Relaxed structures from a DFT study of interstitial O at the coherent interface of C54 TiSi2(001) with O-terminated α-quartz SiO2(0001)

They can include metastable forms and reference structures, such as a clean host or a free molecule. Learned potentials proposed many of the starting structures, and made any amorphous part.

A periodic cell (O37Si53Ti19), relaxed in r2SCAN with the first 18 atoms held:
109
Lattice="7.1153 4.1324 0 -7.1577 4.1324 0 -1.769 0.4366 24.2586" pbc="T T T"
Si -3.811 5.605 0.044
Si -1.422 1.471 0.061
Si 0.935 5.606 0.055
Si -5.928 4.084 0.247
Si -1.172 4.086 0.249
Si 3.59 4.079 0.243
Si -2.284 0.858 21.632
Si -4.676 4.954 21.62
Si 0.068 4.98 21.626
O -5.15 3.595 22.317
O -0.385 3.609 22.315
O -2.787 7.751 22.315
O -2.396 1.996 22.814
O -4.781 6.104 22.794
O -0.05 6.122 22.802
Ti -5.499 3.092 24.097
Ti -0.74 3.095 24.093
Ti -3.137 7.232 24.092
Ti -0.187 0.657 2.192
Si 2.181 2.049 2.244
Si -2.578 2.055 2.246
Ti -2.589 4.787 2.195
Ti 2.171 4.788 2.188
Si -0.222 6.183 2.244
Si -4.96 3.363 2.273
Si -0.202 3.36 2.275
Si 4.555 3.36 2.272
Si -0.164 2.035 4.385
Si -2.62 3.39 4.369
Si 2.142 3.39 4.354
Ti -4.97 4.781 4.387
Ti -0.215 4.784 4.384
Ti 4.545 4.783 4.381
Si -2.562 6.161 4.386
Si 2.2 6.161 4.373
Si -0.264 7.526 4.354
Si 0.95 1.301 6.502
Ti -1.407 2.695 6.521
Ti 3.345 2.704 6.509
Si -3.755 4.108 6.518
Si 1.002 4.086 6.492
Si 5.755 4.087 6.503
Si -1.443 5.436 6.506
Si 3.31 5.442 6.503
Ti 0.958 6.836 6.487
Si -1.388 1.26 8.632
Ti -3.749 2.678 8.65
Ti 0.926 2.699 8.635
Si -6.168 4.067 8.63
Si 3.343 4.097 8.642
Si 0.944 5.433 8.585
Si -3.862 5.456 8.637
Ti -1.457 6.817 8.637
Si -1.441 4.097 8.66
Si -2.61 1.688 10.732
Si -5.032 3.352 10.665
Si -0.119 6.049 10.653
Si 2.084 1.994 10.757
Si 4.458 3.393 10.756
Si -0.274 3.524 10.755
Ti -2.68 4.838 10.78
Ti -7.28 4.674 10.879
Ti 2.094 4.707 10.85
O -2.549 2.136 12.37
Si 3.141 2.915 12.678
Si -1.39 3.207 12.75
Ti -5.064 4.535 12.779
O -7.053 4.746 12.939
O 2.422 4.465 12.999
O -2.288 4.582 13.105
O -5.013 2.886 13.792
O -2.936 6.973 13.969
O -0.609 2.807 14.117
Si 2.473 5.555 14.284
Si -0.031 1.316 14.406
Si -2.325 5.567 14.458
O -5.641 5.495 14.926
O 3.926 5.561 14.981
O -0.852 5.702 15.03
O 1.523 4.897 15.439
O -0.848 0.563 15.555
O -3.249 4.84 15.565
Si -4.721 5.016 16.203
Si 4.801 4.987 16.193
Si 0.105 5.063 16.174
O -5.226 3.63 16.81
O 4.259 3.612 16.812
O -0.428 3.659 16.758
O -2.245 1.928 17.392
O -4.779 6.104 17.383
O 0.098 6.05 17.446
Si -1.338 3.118 17.988
Si 3.332 3.104 18.034
Si -6.132 3.111 18.05
O -7.109 4.253 18.621
O -2.32 4.252 18.578
O 2.396 4.272 18.618
O -5.171 2.614 19.243
O -0.394 2.604 19.192
O -2.885 6.686 19.219
Si -7.048 5.341 19.825
Si -2.299 5.306 19.812
Si 2.462 5.341 19.837
O -3.143 1.358 20.356
O -5.536 5.478 20.351
O -0.796 5.489 20.352
O -3.169 4.801 21.068
O -7.929 4.879 21.087
O 1.583 4.857 21.092

A periodic cell (O37Si53Ti19), relaxed in r2SCAN with the first 18 atoms held:
109
Lattice="7.1153 4.1324 0 -7.1577 4.1324 0 -1.769 0.4366 24.2586" pbc="T T T"
Si -3.811 5.605 0.044
Si -1.422 1.471 0.061
Si 0.935 5.606 0.055
Si -5.928 4.084 0.247
Si -1.172 4.086 0.249
Si 3.59 4.079 0.243
Si -2.284 0.858 21.632
Si -4.676 4.954 21.62
Si 0.068 4.98 21.626
O -5.15 3.595 22.317
O -0.385 3.609 22.315
O -2.787 7.751 22.315
O -2.396 1.996 22.814
O -4.781 6.104 22.794
O -0.05 6.122 22.802
Ti -5.499 3.092 24.097
Ti -0.74 3.095 24.093
Ti -3.137 7.232 24.092
Ti -0.173 0.679 2.191
Si -2.568 2.074 2.241
Si 2.196 2.071 2.234
Ti -2.573 4.811 2.191
Ti 2.185 4.809 2.186
Si -0.208 6.207 2.242
Si -4.942 3.386 2.27
Si -0.186 3.384 2.274
Si 4.57 3.381 2.27
Si 2.163 3.416 4.349
Si -0.137 2.06 4.379
Si -2.584 3.417 4.353
Ti -4.949 4.811 4.377
Ti -0.189 4.808 4.382
Ti 4.57 4.805 4.375
Si -2.535 6.184 4.379
Si 2.217 6.186 4.363
Si -0.247 7.555 4.355
Si 0.984 1.354 6.509
Ti -1.369 2.729 6.509
Ti 3.382 2.752 6.49
Si -3.722 4.137 6.476
Si 1.038 4.118 6.497
Si 5.799 4.144 6.507
Si -1.41 5.472 6.509
Si 3.344 5.491 6.479
Ti 0.987 6.88 6.477
Ti -3.689 2.732 8.607
Si -6.149 4.125 8.613
Si 3.391 4.173 8.606
Si -3.778 5.461 8.56
Si 0.985 5.493 8.569
Ti -1.417 6.87 8.644
Si -1.361 1.341 8.677
Ti 1.006 2.736 8.689
Si -1.334 4.105 8.65
Si -4.956 3.376 10.613
Si -0.09 6.104 10.64
Si 4.479 3.486 10.727
Ti -2.632 4.777 10.675
Si -4.914 6.056 10.719
Si -2.566 1.921 10.817
Si -0.158 3.626 10.806
Ti 2.17 4.869 10.772
Ti -7.275 4.704 10.88
Si -1.565 3.121 12.514
O 2.229 2.199 12.554
Si 3.467 3.279 12.742
Ti -5.075 4.353 12.778
O -7.039 4.651 12.932
O 2.59 4.657 13.029
O -2.567 4.484 13.089
O -5.121 2.891 13.943
O -0.883 2.673 13.956
O -2.877 6.932 14.058
Si -0.105 1.3 14.348
Si 2.441 5.581 14.407
Si -2.399 5.435 14.456
O -0.899 5.499 14.966
O -5.756 5.587 14.97
O 3.893 5.611 15.079
O -0.899 0.519 15.513
O 1.49 4.813 15.468
O -3.358 4.824 15.589
Si 4.797 4.949 16.232
Si -4.838 5.034 16.206
Si 0.05 4.978 16.17
O -5.337 3.629 16.781
O -0.461 3.573 16.761
O 4.218 3.569 16.806
O 0.026 6.013 17.406
O -4.833 6.079 17.426
O -2.233 1.843 17.466
Si -1.347 3.064 18.024
Si 3.307 3.069 18.045
Si 0.917 7.203 18.032
O -7.16 4.206 18.643
O -2.322 4.21 18.595
O 2.388 4.245 18.634
O -5.2 2.576 19.196
O -0.378 2.582 19.215
O -2.886 6.655 19.21
Si -7.049 5.307 19.834
Si -2.298 5.282 19.816
Si 2.459 5.331 19.835
O -5.531 5.445 20.336
O -0.793 5.478 20.343
O -3.144 1.361 20.353
O -3.165 4.797 21.079
O -7.926 4.869 21.104
O 1.585 4.865 21.098

A periodic cell (O37Si53Ti19), relaxed in r2SCAN with the first 18 atoms held:
109
Lattice="7.1153 4.1324 0 -7.1577 4.1324 0 -1.769 0.4366 24.2586" pbc="T T T"
Si -3.811 5.605 0.044
Si -1.422 1.471 0.061
Si 0.935 5.606 0.055
Si -5.928 4.084 0.247
Si -1.172 4.086 0.249
Si 3.59 4.079 0.243
Si -2.284 0.858 21.632
Si -4.676 4.954 21.62
Si 0.068 4.98 21.626
O -5.15 3.595 22.317
O -0.385 3.609 22.315
O -2.787 7.751 22.315
O -2.396 1.996 22.814
O -4.781 6.104 22.794
O -0.05 6.122 22.802
Ti -5.499 3.092 24.097
Ti -0.74 3.095 24.093
Ti -3.137 7.232 24.092
Ti -0.212 0.619 2.194
Si 2.157 2.017 2.243
Ti -2.613 4.755 2.195
Ti 2.145 4.752 2.191
Si -2.601 2.021 2.256
Si -4.985 3.325 2.274
Si -0.227 3.325 2.273
Si 4.528 3.329 2.275
Si -0.246 6.149 2.251
Si -0.21 1.995 4.385
Si 2.089 3.349 4.362
Si -2.664 3.355 4.366
Ti -5.016 4.748 4.385
Ti -0.26 4.743 4.385
Ti 4.505 4.738 4.396
Si -2.604 6.125 4.391
Si 2.148 6.122 4.384
Si -0.299 7.48 4.371
Si 0.885 1.243 6.498
Ti -1.474 2.63 6.511
Ti 3.284 2.64 6.522
Si 0.944 4.034 6.498
Si 5.706 4.001 6.526
Si -3.819 4.063 6.505
Si -1.518 5.387 6.507
Si 3.246 5.364 6.495
Ti 0.902 6.763 6.533
Si -1.516 1.186 8.631
Ti -3.838 2.626 8.572
Ti 0.856 2.644 8.624
Si -6.252 4.045 8.638
Si -1.48 4.065 8.626
Si 3.269 4.03 8.684
Si 0.827 5.305 8.687
Si -3.927 5.389 8.669
Ti -1.506 6.726 8.711
Si -0.635 2.991 10.643
Si -5.037 3.323 10.629
Si -2.701 1.794 10.725
Si 1.999 1.983 10.767
Si 4.452 3.406 10.787
Ti -2.781 4.6 10.827
Si -0.099 6.191 10.778
Ti -7.356 4.64 10.928
Ti 2.098 4.716 10.952
O 0.276 5.343 12.261
Si 3.249 2.822 12.696
Si -0.587 3.966 12.653
Ti -5.092 4.474 12.785
O -7.065 4.799 12.975
O 2.559 4.373 13.061
O -2.087 4.563 13.103
O -4.913 2.842 13.759
O -0.16 3.084 13.968
O -2.877 6.902 14.025
Si 2.561 5.516 14.286
Si 0.104 1.526 14.356
Si -2.233 5.508 14.478
O -5.494 5.492 14.849
O -3.068 1.445 14.902
O -0.769 5.707 15.067
O 1.631 4.936 15.494
O -0.717 0.892 15.572
O -3.154 4.747 15.562
Si -2.218 0.976 16.177
Si -4.623 5.034 16.172
Si 0.198 5.089 16.211
O -5.195 3.699 16.826
O -0.35 3.686 16.785
O 4.423 3.711 16.814
O -4.65 6.19 17.285
O -2.271 2.048 17.376
O 0.159 6.088 17.468
Si -1.315 3.185 17.996
Si 3.43 3.188 17.986
Si -6.094 3.169 18.065
O -7.095 4.301 18.613
O -2.285 4.34 18.556
O 2.454 4.336 18.558
O -0.409 2.638 19.215
O -2.859 6.753 19.218
O -5.145 2.662 19.263
Si -7.051 5.372 19.834
Si -2.293 5.364 19.813
Si 2.472 5.364 19.82
O -3.141 1.37 20.362
O -5.539 5.498 20.358
O -0.797 5.526 20.369
O -3.175 4.823 21.045
O 1.57 4.848 21.048
O -7.93 4.882 21.086

A periodic cell (O36Si53Ti19), relaxed in r2SCAN with the first 18 atoms held:
108
Lattice="7.1153 4.1324 0 -7.1577 4.1324 0 -1.769 0.4366 24.2586" pbc="T T T"
Si -3.811 5.605 0.044
Si -1.422 1.471 0.061
Si 0.935 5.606 0.055
Si -5.928 4.084 0.247
Si -1.172 4.086 0.249
Si 3.59 4.079 0.243
Si -2.284 0.858 21.632
Si -4.676 4.954 21.62
Si 0.068 4.98 21.626
O -5.15 3.595 22.317
O -0.385 3.609 22.315
O -2.787 7.751 22.315
O -2.396 1.996 22.814
O -4.781 6.104 22.794
O -0.05 6.122 22.802
Ti -5.499 3.092 24.097
Ti -0.74 3.095 24.093
Ti -3.137 7.232 24.092
Ti -0.215 0.626 2.192
Si 2.153 2.022 2.247
Ti -2.617 4.76 2.193
Ti 2.142 4.757 2.191
Si -2.609 2.027 2.253
Si -4.989 3.332 2.276
Si -0.231 3.331 2.275
Si 4.526 3.333 2.276
Si -0.251 6.158 2.252
Si -0.223 2.002 4.386
Si -2.688 3.363 4.366
Si 2.073 3.354 4.366
Ti -5.037 4.753 4.389
Ti -0.279 4.751 4.386
Ti 4.481 4.753 4.388
Si -2.633 6.138 4.392
Si 2.13 6.132 4.386
Si -0.325 7.491 4.365
Si 0.865 1.248 6.51
Ti -1.493 2.643 6.51
Ti 3.265 2.654 6.542
Si 5.678 4.048 6.508
Si -3.846 4.068 6.514
Si 0.922 4.054 6.505
Si -1.524 5.395 6.498
Si 3.228 5.38 6.506
Ti 0.873 6.788 6.522
Ti -3.872 2.634 8.599
Ti 0.861 2.65 8.617
Si -1.525 4.062 8.627
Ti -1.564 6.774 8.633
Si -1.541 1.225 8.654
Si -6.279 4.034 8.667
Si 3.216 4.071 8.716
Si -3.924 5.382 8.691
Si 0.794 5.363 8.658
Si -0.506 3.14 10.621
Si -5.072 3.285 10.687
Si -0.318 6.056 10.7
Si -2.696 1.851 10.753
Si 2.024 1.952 10.767
Si 4.453 3.422 10.776
Ti -2.712 4.606 10.908
Ti -7.394 4.647 10.956
Ti 1.839 4.643 11.058
Si 3.294 2.835 12.713
Si -0.289 4.106 12.701
Ti -5.104 4.485 12.814
O -1.893 4.676 13.026
O -7.077 4.793 12.967
O 2.638 4.401 13.071
O -4.947 2.827 13.76
O -0.255 3.037 14.003
O -2.817 6.936 14.027
Si 2.578 5.523 14.308
Si 0.069 1.509 14.366
Si -2.171 5.525 14.435
O -5.516 5.474 14.839
O -3.067 1.485 14.947
O -0.745 5.729 15.109
O -3.153 4.733 15.452
O 1.642 4.905 15.493
O -0.72 0.833 15.583
Si -4.598 5.02 16.13
Si -2.209 0.968 16.198
Si 0.221 5.079 16.231
O -5.154 3.686 16.81
O -0.334 3.679 16.805
O 4.421 3.706 16.824
O -4.619 6.166 17.256
O -2.246 2.032 17.403
O 0.201 6.079 17.487
Si -1.302 3.182 18.011
Si 3.427 3.174 17.984
Si -6.057 3.175 18.056
O -7.062 4.307 18.602
O -2.278 4.339 18.556
O 2.445 4.318 18.559
O -0.403 2.641 19.236
O -2.869 6.745 19.224
O -5.114 2.666 19.26
Si -7.044 5.367 19.834
Si -2.294 5.36 19.816
Si 2.475 5.357 19.814
O -3.138 1.359 20.358
O -5.535 5.5 20.361
O -0.799 5.528 20.372
O -3.174 4.817 21.05
O 1.569 4.852 21.045
O -7.93 4.871 21.081

A periodic cell (O37Si53Ti19), relaxed in r2SCAN with the first 18 atoms held:
109
Lattice="7.1153 4.1324 0 -7.1577 4.1324 0 -1.769 0.4366 24.2586" pbc="T T T"
Si -3.811 5.605 0.044
Si -1.422 1.471 0.061
Si 0.935 5.606 0.055
Si -5.928 4.084 0.247
Si -1.172 4.086 0.249
Si 3.59 4.079 0.243
Si -2.284 0.858 21.632
Si -4.676 4.954 21.62
Si 0.068 4.98 21.626
O -5.15 3.595 22.317
O -0.385 3.609 22.315
O -2.787 7.751 22.315
O -2.396 1.996 22.814
O -4.781 6.104 22.794
O -0.05 6.122 22.802
Ti -5.499 3.092 24.097
Ti -0.74 3.095 24.093
Ti -3.137 7.232 24.092
Ti -0.16 0.704 2.193
Si -2.554 2.103 2.241
Si 2.204 2.092 2.236
Ti -2.558 4.833 2.194
Ti 2.199 4.833 2.183
Si -0.196 6.231 2.237
Si -4.926 3.413 2.27
Si -0.173 3.406 2.275
Si 4.584 3.402 2.268
Si 2.189 3.444 4.344
Si -0.125 2.09 4.384
Si -2.572 3.443 4.369
Ti -4.927 4.837 4.38
Ti -0.172 4.839 4.377
Ti 4.59 4.833 4.37
Si -2.513 6.216 4.375
Si 2.235 6.218 4.355
Si -0.226 7.583 4.352
Si 1.013 1.387 6.506
Ti -1.345 2.787 6.531
Ti 3.411 2.782 6.486
Si -3.692 4.205 6.506
Si 1.06 4.159 6.478
Si 5.821 4.197 6.5
Si -1.38 5.522 6.51
Si 3.379 5.536 6.471
Ti 1.022 6.922 6.471
Si 1.049 5.519 8.546
Ti -3.654 2.783 8.607
Ti 0.999 2.782 8.639
Si -6.064 4.167 8.613
Si 3.387 4.207 8.554
Ti -1.333 6.934 8.624
Si -1.343 1.391 8.681
Si -1.332 4.204 8.692
Si -3.737 5.573 8.656
Si -4.895 3.41 10.633
Si 4.6 3.702 10.603
Si 0.036 6.134 10.602
Si 2.193 2.07 10.756
Si -0.159 3.627 10.816
Ti 2.231 4.808 10.795
Ti -2.556 4.983 10.843
Ti -0.027 0.719 10.856
Si -2.59 1.991 10.867
O -2.472 6.928 12.034
Si -1.563 3.124 12.569
Si 3.174 2.887 12.827
Ti -5.002 4.476 12.754
O -6.982 4.704 12.898
O 2.535 4.446 12.99
O -2.596 4.42 13.173
O -5.05 2.823 13.765
O -0.831 2.674 13.983
Si -0.089 1.27 14.348
Si 2.428 5.513 14.297
O -3.287 6.735 14.31
Si -2.505 5.35 14.578
O -5.731 5.5 14.964
O -0.994 5.547 15.02
O 3.868 5.51 15.006
O 1.425 4.844 15.388
O -0.917 0.472 15.471
O -3.358 4.587 15.71
Si -4.846 4.947 16.237
Si 4.772 4.908 16.187
Si 0.018 4.976 16.153
O -0.463 3.549 16.725
O 4.231 3.547 16.834
O -5.441 3.58 16.792
O -2.254 1.837 17.396
O -0.001 5.94 17.446
O -4.828 6.035 17.419
Si -1.355 3.034 17.982
Si 3.303 3.032 18.047
Si 0.867 7.145 18.066
O -2.319 4.169 18.6
O 2.379 4.201 18.645
O -7.202 4.141 18.695
O -0.382 2.536 19.167
O -2.895 6.616 19.214
O 1.909 6.674 19.2
Si -2.297 5.247 19.812
Si -7.056 5.287 19.836
Si 2.458 5.299 19.834
O -3.142 1.339 20.344
O -5.534 5.433 20.332
O -0.793 5.462 20.341
O -3.164 4.779 21.085
O -7.918 4.889 21.13
O 1.589 4.853 21.11

A periodic cell (O37Si53Ti19), relaxed in r2SCAN with the first 18 atoms held:
109
Lattice="7.1153 4.1324 0 -7.1577 4.1324 0 -1.769 0.4366 24.2586" pbc="T T T"
Si -3.811 5.605 0.044
Si -1.422 1.471 0.061
Si 0.935 5.606 0.055
Si -5.928 4.084 0.247
Si -1.172 4.086 0.249
Si 3.59 4.079 0.243
Si -2.284 0.858 21.632
Si -4.676 4.954 21.62
Si 0.068 4.98 21.626
O -5.15 3.595 22.317
O -0.385 3.609 22.315
O -2.787 7.751 22.315
O -2.396 1.996 22.814
O -4.781 6.104 22.794
O -0.05 6.122 22.802
Ti -5.499 3.092 24.097
Ti -0.74 3.095 24.093
Ti -3.137 7.232 24.092
Ti -0.156 0.707 2.193
Si -2.553 2.105 2.24
Si 2.208 2.099 2.236
Ti -2.558 4.838 2.192
Ti 2.201 4.838 2.188
Si -0.195 6.236 2.239
Si -4.928 3.414 2.273
Si -0.171 3.41 2.272
Si 4.589 3.412 2.27
Si -0.119 2.096 4.376
Si -2.575 3.452 4.363
Si 2.182 3.451 4.354
Ti -4.928 4.844 4.379
Ti -0.168 4.84 4.375
Ti 4.589 4.843 4.373
Si -2.526 6.223 4.371
Si 2.24 6.222 4.369
Si -0.22 7.588 4.356
Si 1.011 1.408 6.507
Ti -1.344 2.777 6.506
Ti 3.413 2.799 6.5
Si -3.698 4.204 6.5
Si 1.068 4.183 6.495
Si 5.825 4.2 6.493
Si -1.37 5.54 6.483
Si 3.369 5.53 6.497
Ti 1.024 6.93 6.486
Ti -3.656 2.785 8.619
Si -6.09 4.191 8.614
Si -1.369 4.213 8.576
Si 3.453 4.203 8.636
Si 1.02 5.549 8.598
Si -3.762 5.573 8.631
Ti -1.359 6.936 8.602
Si -1.298 1.397 8.682
Ti 1.045 2.81 8.661
Si -4.911 3.44 10.633
Si -0.118 3.859 10.638
Si 4.631 3.537 10.736
Ti -2.577 4.896 10.732
Si -0.084 6.249 10.681
Si -2.457 2.017 10.815
Si 2.196 2.006 10.774
Ti 2.289 4.888 10.823
Ti -7.205 4.751 10.892
O -0.052 3.434 12.265
Si 3.258 3.053 12.537
Si -1.566 3.06 12.758
Ti -5.021 4.464 12.782
O -7.015 4.685 12.947
O 2.519 4.542 12.96
O -2.506 4.437 13.119
O -4.992 2.864 13.842
O -3.085 6.84 13.944
O -1.133 2.459 14.212
Si 2.42 5.508 14.322
Si -0.161 1.177 14.42
Si -2.461 5.449 14.46
O -5.788 5.553 14.968
O -0.983 5.586 15.004
O 3.83 5.415 15.069
O 1.391 4.823 15.372
O -8.066 4.446 15.556
O -3.393 4.792 15.59
Si 4.771 4.835 16.224
Si -4.867 4.998 16.214
Si -0.001 4.99 16.151
O -0.501 3.577 16.732
O 4.192 3.472 16.833
O -5.369 3.588 16.765
O -2.23 1.788 17.41
O -4.882 6.028 17.446
O 0.02 5.972 17.427
Si -1.367 3.021 17.987
Si 0.908 7.167 18.035
Si 3.271 3.006 18.072
O -2.343 4.149 18.601
O -7.163 4.163 18.664
O 2.375 4.204 18.652
O -0.381 2.544 19.17
O -5.186 2.552 19.183
O -2.917 6.596 19.229
Si -2.304 5.227 19.816
Si -7.049 5.29 19.828
Si 2.461 5.309 19.834
O -3.141 1.344 20.345
O -5.531 5.442 20.334
O -0.797 5.448 20.335
O -3.164 4.763 21.093
O -7.923 4.877 21.11
O 1.588 4.869 21.107

A slab (O37Si53Ti19), relaxed in r2SCAN with the first 18 atoms held:
109
Lattice="7.1153 4.1324 0 -7.1577 4.1324 0 0 0 37.04" pbc="T T F"
Si -4.676 4.954 15.169
Si 0.068 4.98 15.175
Si 4.831 4.99 15.181
O -5.15 3.595 15.866
O -0.385 3.609 15.864
O 4.371 3.619 15.863
O 2.377 1.972 16.343
O -2.396 1.996 16.363
O -0.05 6.122 16.351
Ti -0.74 3.095 17.642
Ti 4.021 3.1 17.641
Ti 1.616 7.224 17.646
Si -3.191 1.908 17.869
Si 1.578 1.91 17.852
Si -0.834 6.043 17.862
Si -0.539 0.388 18.054
Si -2.941 4.523 18.057
Si 1.821 4.516 18.051
O -0.458 1.628 6.485
O -2.863 5.768 6.49
O 1.909 5.772 6.486
O -0.681 2.889 7.469
O 4.079 2.896 7.475
O 1.686 7.03 7.473
Si -0.055 1.504 8.045
Si -2.457 5.641 8.049
Si 2.308 5.643 8.047
O 1.453 1.466 8.557
O -0.947 5.594 8.556
O 3.814 5.598 8.562
O -0.905 0.633 9.106
O -3.308 4.774 9.112
O 1.453 4.773 9.104
Si -4.786 4.985 9.725
Si -0.023 4.981 9.72
Si 4.736 4.979 9.725
O -5.322 3.573 10.292
O -0.553 3.565 10.284
O 4.198 3.567 10.294
O -2.348 1.849 10.997
O 2.395 1.858 10.995
O 0.001 5.983 10.992
Si -1.417 3.039 11.55
Si 3.329 3.042 11.557
Si 0.927 7.174 11.555
O 0.027 0.054 12.186
O -2.356 4.19 12.172
O 2.397 4.194 12.188
O -0.422 2.546 12.726
O 4.318 2.539 12.733
O 1.922 6.68 12.729
Si 0.103 1.162 13.361
Si -2.298 5.29 13.355
Si 2.457 5.301 13.364
O 1.61 1.321 13.904
O -0.797 5.472 13.904
O 3.959 5.485 13.915
O -3.164 4.827 14.638
O 1.583 4.858 14.648
O -0.771 0.734 14.65
Ti -4.344 5.243 20.011
Ti 0.414 5.242 20.002
Ti 5.172 5.244 20.006
Si -4.334 2.51 20.064
Si 0.423 2.505 20.052
Si -1.964 3.816 20.089
Si 2.795 3.816 20.087
Si -1.979 6.639 20.059
Si 0.396 7.95 20.086
Ti 0.434 1.109 22.199
Si -1.915 2.491 22.204
Si 2.847 2.488 22.205
Si -4.366 3.848 22.187
Si 0.388 3.846 22.171
Si 5.136 3.853 22.179
Ti -1.968 5.242 22.204
Ti 2.795 5.236 22.206
Si 0.445 6.618 22.191
Si -0.802 1.769 24.33
Ti -3.147 3.169 24.344
Ti 1.605 3.175 24.325
Si -5.502 4.575 24.322
Si -0.739 4.558 24.304
Si 4.029 4.572 24.344
Si -3.196 5.91 24.349
Si 1.571 5.911 24.322
Ti -0.79 7.307 24.305
Si 1.621 4.566 26.449
Si -0.786 5.91 26.419
Ti 1.622 7.302 26.444
Si 1.595 1.782 26.461
Ti -0.781 3.192 26.456
Ti 3.993 3.173 26.505
Si 6.392 4.541 26.461
Si -3.117 4.559 26.505
Si 3.974 5.937 26.536
Si -1.764 6.573 28.524
Si 0.376 7.978 28.525
Si 0.331 2.329 28.551
Si 2.732 4.005 28.584
Ti 0.413 5.179 28.607
Ti -4.381 5.313 28.649
Si 2.743 6.557 28.648
Si -1.907 4.082 28.682
Ti 5.195 5.148 28.788
Si 1.536 3.128 30.375
Si -3.431 3.681 30.417
O -1.575 1.12 30.646
Ti -1.014 2.783 30.759

A slab (O37Si53Ti19), relaxed in r2SCAN with the first 18 atoms held:
109
Lattice="7.1153 4.1324 0 -7.1577 4.1324 0 0 0 37.04" pbc="T T F"
Si -4.676 4.954 15.169
Si 0.068 4.98 15.175
Si 4.831 4.99 15.181
O -5.15 3.595 15.866
O -0.385 3.609 15.864
O 4.371 3.619 15.863
O 2.377 1.972 16.343
O -2.396 1.996 16.363
O -0.05 6.122 16.351
Ti -0.74 3.095 17.642
Ti 4.021 3.1 17.641
Ti 1.616 7.224 17.646
Si -3.191 1.908 17.869
Si 1.578 1.91 17.852
Si -0.834 6.043 17.862
Si -0.539 0.388 18.054
Si -2.941 4.523 18.057
Si 1.821 4.516 18.051
O -0.459 1.626 6.485
O -2.864 5.769 6.49
O 1.909 5.77 6.486
O -0.681 2.888 7.468
O 4.079 2.897 7.476
O 1.687 7.029 7.471
Si -0.055 1.504 8.045
Si -2.457 5.641 8.049
Si 2.308 5.642 8.047
O 1.453 1.465 8.557
O -0.947 5.594 8.556
O 3.814 5.598 8.563
O -0.905 0.633 9.106
O -3.308 4.774 9.112
O 1.453 4.773 9.104
Si -4.786 4.985 9.725
Si -0.023 4.981 9.72
Si 4.736 4.978 9.725
O -5.322 3.573 10.292
O -0.553 3.565 10.284
O 4.198 3.567 10.294
O -2.348 1.848 10.998
O 2.395 1.857 10.995
O 0.001 5.983 10.992
Si -1.418 3.039 11.55
Si 3.329 3.042 11.557
Si 0.926 7.174 11.555
O 0.027 0.054 12.185
O -2.356 4.19 12.172
O 2.397 4.194 12.188
O -0.422 2.546 12.726
O 4.318 2.539 12.733
O 1.922 6.68 12.729
Si 0.103 1.162 13.361
Si -2.299 5.29 13.355
Si 2.457 5.301 13.365
O 1.61 1.321 13.904
O -0.797 5.472 13.904
O 3.959 5.485 13.915
O -0.771 0.734 14.65
O -3.164 4.827 14.638
O 1.584 4.858 14.649
Ti -4.344 5.243 20.011
Ti 0.414 5.241 20.003
Ti 5.172 5.243 20.007
Si -4.337 2.508 20.061
Si 0.423 2.505 20.059
Si -1.963 3.817 20.085
Si 2.793 3.816 20.089
Si -1.98 6.64 20.059
Si 0.393 7.948 20.087
Ti 0.433 1.105 22.205
Si -1.919 2.492 22.194
Si 2.835 2.49 22.206
Si -4.379 3.85 22.186
Si 0.383 3.846 22.183
Si 5.138 3.851 22.174
Ti -1.968 5.239 22.201
Ti 2.786 5.242 22.206
Si 0.448 6.616 22.198
Si -0.8 1.784 24.311
Ti -3.149 3.166 24.327
Ti 1.603 3.17 24.345
Si -5.502 4.564 24.344
Si -0.736 4.572 24.327
Si 4.007 4.564 24.319
Si -3.195 5.9 24.328
Si 1.549 5.901 24.349
Ti -0.795 7.298 24.306
Ti 3.959 3.174 26.446
Si 6.367 4.562 26.419
Si 1.586 1.785 26.507
Ti -0.752 3.153 26.458
Si 1.611 4.539 26.537
Si -3.127 4.56 26.461
Si -0.811 5.933 26.463
Si 3.962 5.908 26.451
Ti 1.589 7.302 26.504
Si -1.952 6.629 28.525
Si 0.19 8.033 28.524
Ti -1.946 1.163 28.607
Si -1.865 4.015 28.553
Si 2.85 6.467 28.583
Si 0.377 2.257 28.681
Si 2.841 3.918 28.653
Ti -4.313 5.157 28.65
Ti 0.386 5.326 28.79
Si 1.897 2.661 30.418
Si -3.071 3.213 30.376
O 0.044 5.219 30.649
Ti -0.521 3.557 30.759
